Relaxed structures: Pm-3m KNiF3(100) on Pa-3 RuS2(100)

1 cell of KNiF3(100) on 1 of RuS2(100), with [01-1] along [010]; the film is strained by +0.0% and +0.0% in the plane and +0.2% along its normal. The learned potential PET-MAD placed the film on the substrate, for up to three pairs of terminations. DFT then relaxed up to 6 Å on each side of the interface, with the rest of the substrate held and the rest of the film rigid, and the same atoms of each slab alone.

The interface (30 F, 10 K, 10 Ni, 16 Ru and 32 S atoms), relaxed in r2SCAN+rVV10:
98
Lattice="5.6178 0 0 0 5.6178 0 0 0 56" pbc="T T F"
S 4.988 0.564 7.391
S 3.441 3.375 7.396
Ru 5.586 2.696 8.093
Ru 2.845 5.503 8.095
S 2.179 2.099 8.598
S 0.631 4.908 8.6
S 4.995 2.156 10.163
S 3.435 4.965 10.166
Ru 2.824 2.804 10.806
Ru 5.607 5.613 10.806
S 2.17 0.631 11.447
S 0.641 3.44 11.446
S 4.989 0.629 12.99
S 3.438 3.438 12.99
Ru 2.809 0 13.618
Ru 0 2.809 13.618
S 2.18 2.18 14.247
S 0.629 4.989 14.247
S 4.989 2.18 15.799
S 3.438 4.989 15.799
Ru 0 0 16.427
Ru 2.809 2.809 16.427
S 2.18 0.629 17.056
S 0.629 3.438 17.056
S 4.989 0.629 18.607
S 3.438 3.438 18.607
Ru 2.809 0 19.236
Ru 0 2.809 19.236
S 2.18 2.18 19.865
S 0.629 4.989 19.865
S 4.989 2.18 21.416
S 3.438 4.989 21.416
Ru 0 0 22.045
Ru 2.809 2.809 22.045
S 2.18 0.629 22.674
S 0.629 3.438 22.674
S 4.982 0.617 24.224
S 3.445 3.426 24.224
Ru 0.001 2.787 24.866
Ru 2.808 5.596 24.866
S 2.178 2.153 25.515
S 0.631 4.962 25.515
S 4.986 2.074 27.058
S 3.442 4.883 27.058
Ru 2.796 2.67 27.601
Ru 0.014 5.478 27.602
S 2.174 0.557 28.235
S 0.636 3.365 28.235
F 4.007 2.099 30.167
F 4.424 4.909 30.166
Ni 2.79 0.464 30.456
Ni 0.023 3.273 30.456
F 1.287 1.758 30.742
F 1.527 4.567 30.742
F 2.992 0.44 32.447
F 5.44 3.249 32.447
K 0.011 0.388 32.498
K 2.803 3.197 32.498
F 1.405 1.813 34.423
F 1.41 4.622 34.423
Ni 2.824 0.411 34.453
F 4.219 1.813 34.513
Ni 5.608 3.22 34.453
F 4.214 4.622 34.513
K 0.003 0.408 36.447
F 2.812 0.408 36.447
F 0.003 3.217 36.447
K 2.812 3.217 36.447
Ni 2.812 0.408 38.438
F 1.407 1.813 38.438
F 4.216 1.813 38.438
Ni 0.003 3.217 38.438
F 1.407 4.622 38.438
F 4.216 4.622 38.438
K 0.003 0.408 40.43
F 2.812 0.408 40.43
F 0.003 3.217 40.43
K 2.812 3.217 40.43
Ni 2.812 0.408 42.421
F 1.407 1.813 42.421
F 4.216 1.813 42.421
Ni 0.003 3.217 42.421
F 1.407 4.622 42.421
F 4.216 4.622 42.421
K 0.001 0.41 44.384
F 2.811 0.41 44.4
F 0.002 3.218 44.399
K 2.809 3.218 44.386
Ni 2.811 0.41 46.388
F 1.407 1.813 46.37
F 4.216 1.813 46.368
Ni 0.003 3.218 46.387
F 1.407 4.622 46.368
F 4.215 4.621 46.369
K 0.004 0.41 48.274
K 2.815 3.222 48.275
F 2.81 0.409 48.36
F 0 3.22 48.359

The strained slab of Pm-3m KNiF3(100) alone (30 F, 10 K and 10 Ni atoms), relaxed in r2SCAN+rVV10:
50
Lattice="5.6178 0 0 0 5.6178 0 0 0 32" pbc="T T F"
Ni 2.813 0.399 7.121
F 1.409 1.803 7.059
F 4.217 1.803 7.06
Ni 0.004 3.208 7.121
F 1.409 4.612 7.06
F 4.217 4.611 7.059
K 0.005 0.398 9.012
K 2.813 3.207 9.014
F 2.813 0.398 9.073
F 0.004 3.206 9.073
Ni 2.814 0.396 11.059
F 1.41 1.801 11.054
F 4.219 1.8 11.054
Ni 0.005 3.205 11.059
F 1.409 4.61 11.054
F 4.218 4.609 11.054
K 0.006 0.395 13.042
F 2.814 0.395 13.042
F 0.006 3.204 13.042
K 2.814 3.204 13.042
Ni 2.814 0.395 15.033
F 1.41 1.799 15.033
F 4.219 1.799 15.033
Ni 0.006 3.204 15.033
F 1.41 4.608 15.033
F 4.219 4.608 15.033
K 0.006 0.395 17.025
F 2.814 0.395 17.025
F 0.006 3.204 17.025
K 2.814 3.204 17.025
Ni 2.814 0.395 19.016
F 1.41 1.799 19.016
F 4.219 1.799 19.016
Ni 0.006 3.204 19.016
F 1.41 4.608 19.016
F 4.219 4.608 19.016
K 0.004 0.397 20.979
F 2.813 0.396 20.995
F 0.004 3.205 20.994
K 2.812 3.205 20.981
Ni 2.814 0.396 22.983
F 1.41 1.8 22.965
F 4.218 1.8 22.963
Ni 0.006 3.205 22.982
F 1.409 4.609 22.963
F 4.217 4.608 22.964
K 0.007 0.397 24.869
K 2.818 3.209 24.87
F 2.813 0.395 24.955
F 0.002 3.207 24.954

The interface (30 F, 10 K, 10 Ni, 16 Ru and 32 S atoms), relaxed in r2SCAN+rVV10:
98
Lattice="5.6178 0 0 0 5.6178 0 0 0 56" pbc="T T F"
S 4.988 0.564 7.223
S 3.441 3.375 7.227
Ru 5.586 2.696 7.924
Ru 2.845 5.503 7.926
S 2.179 2.099 8.429
S 0.631 4.908 8.431
S 4.995 2.156 9.994
S 3.435 4.965 9.997
Ru 2.824 2.804 10.638
Ru 5.607 5.613 10.637
S 2.17 0.631 11.278
S 0.641 3.44 11.277
S 4.989 0.629 12.821
S 3.438 3.438 12.821
Ru 2.809 0 13.449
Ru 0 2.809 13.449
S 2.18 2.18 14.078
S 0.629 4.989 14.078
S 4.989 2.18 15.63
S 3.438 4.989 15.63
Ru 0 0 16.258
Ru 2.809 2.809 16.258
S 2.18 0.629 16.887
S 0.629 3.438 16.887
S 4.989 0.629 18.439
S 3.438 3.438 18.439
Ru 2.809 0 19.067
Ru 0 2.809 19.067
S 2.18 2.18 19.696
S 0.629 4.989 19.696
S 4.989 2.18 21.247
S 3.438 4.989 21.247
Ru 0 0 21.876
Ru 2.809 2.809 21.876
S 2.18 0.629 22.505
S 0.629 3.438 22.505
S 4.981 0.629 24.045
S 3.446 3.438 24.045
Ru 5.616 2.803 24.685
Ru 2.81 5.612 24.685
S 2.179 2.168 25.328
S 0.629 4.978 25.329
S 4.987 2.118 26.884
S 3.438 4.927 26.884
Ru 2.771 2.713 27.401
Ru 0.036 5.522 27.401
S 2.167 0.601 28.06
S 0.64 3.41 28.061
F 5.568 0.04 30.819
F 2.829 2.85 30.82
K 2.81 0.008 31.038
K 5.585 2.818 31.035
Ni 5.601 0.029 32.809
F 1.391 1.431 32.847
Ni 2.795 2.838 32.81
F 1.386 4.24 32.849
F 4.195 1.432 32.876
F 4.2 4.24 32.877
K 2.792 0.031 34.848
F 5.611 0.031 34.821
F 2.784 2.838 34.821
K 5.603 2.839 34.847
Ni 5.602 0.03 36.813
F 1.389 1.435 36.813
F 4.198 1.435 36.813
Ni 2.793 2.839 36.813
F 1.389 4.244 36.813
F 4.198 4.244 36.813
K 2.793 0.03 38.804
F 5.602 0.03 38.804
F 2.793 2.839 38.804
K 5.602 2.839 38.804
Ni 5.602 0.03 40.795
F 1.389 1.435 40.795
F 4.198 1.435 40.795
Ni 2.793 2.839 40.795
F 1.389 4.244 40.795
F 4.198 4.244 40.795
K 2.793 0.03 42.787
F 5.602 0.03 42.787
F 2.793 2.839 42.787
K 5.602 2.839 42.787
Ni 5.602 0.03 44.757
F 1.387 1.436 44.77
F 4.198 1.432 44.769
Ni 2.795 2.839 44.757
F 1.389 4.243 44.771
F 4.199 4.243 44.768
F 5.604 0.031 46.733
F 2.79 2.841 46.733
K 2.796 0.036 46.788
K 5.603 2.842 46.79
Ni 5.601 0.031 48.669
Ni 2.795 2.842 48.668
F 1.386 1.439 48.777
F 4.197 1.436 48.782
F 1.388 4.244 48.779
F 4.197 4.245 48.78

The strained slab of Pm-3m KNiF3(100) alone (30 F, 10 K and 10 Ni atoms), relaxed in r2SCAN+rVV10:
50
Lattice="5.6178 0 0 0 5.6178 0 0 0 32" pbc="T T F"
F 5.602 0.034 7.024
F 2.793 2.843 7.024
K 2.794 0.034 7.151
K 5.603 2.843 7.151
Ni 5.602 0.033 9
F 1.389 1.438 9.028
F 4.198 1.438 9.027
Ni 2.793 2.842 9
F 1.389 4.247 9.027
F 4.198 4.247 9.028
K 2.794 0.033 11.02
F 5.603 0.033 11
F 2.794 2.842 11
K 5.603 2.842 11.02
Ni 5.604 0.032 12.986
F 1.391 1.436 12.986
F 4.199 1.436 12.986
Ni 2.795 2.841 12.986
F 1.391 4.245 12.986
F 4.199 4.245 12.986
K 2.795 0.032 14.977
F 5.604 0.032 14.977
F 2.795 2.841 14.977
K 5.604 2.841 14.977
Ni 5.604 0.032 16.968
F 1.391 1.436 16.968
F 4.199 1.436 16.968
Ni 2.795 2.841 16.968
F 1.391 4.245 16.968
F 4.199 4.245 16.968
K 2.795 0.032 18.96
F 5.604 0.032 18.96
F 2.795 2.841 18.96
K 5.604 2.841 18.96
Ni 5.604 0.032 20.93
F 1.389 1.437 20.943
F 4.199 1.434 20.942
Ni 2.797 2.84 20.93
F 1.391 4.245 20.944
F 4.2 4.244 20.941
F 5.605 0.033 22.906
F 2.791 2.842 22.907
K 2.798 0.038 22.961
K 5.605 2.844 22.963
Ni 5.603 0.033 24.841
Ni 2.797 2.843 24.841
F 1.388 1.44 24.95
F 4.199 1.437 24.955
F 1.389 4.246 24.952
F 4.199 4.246 24.953
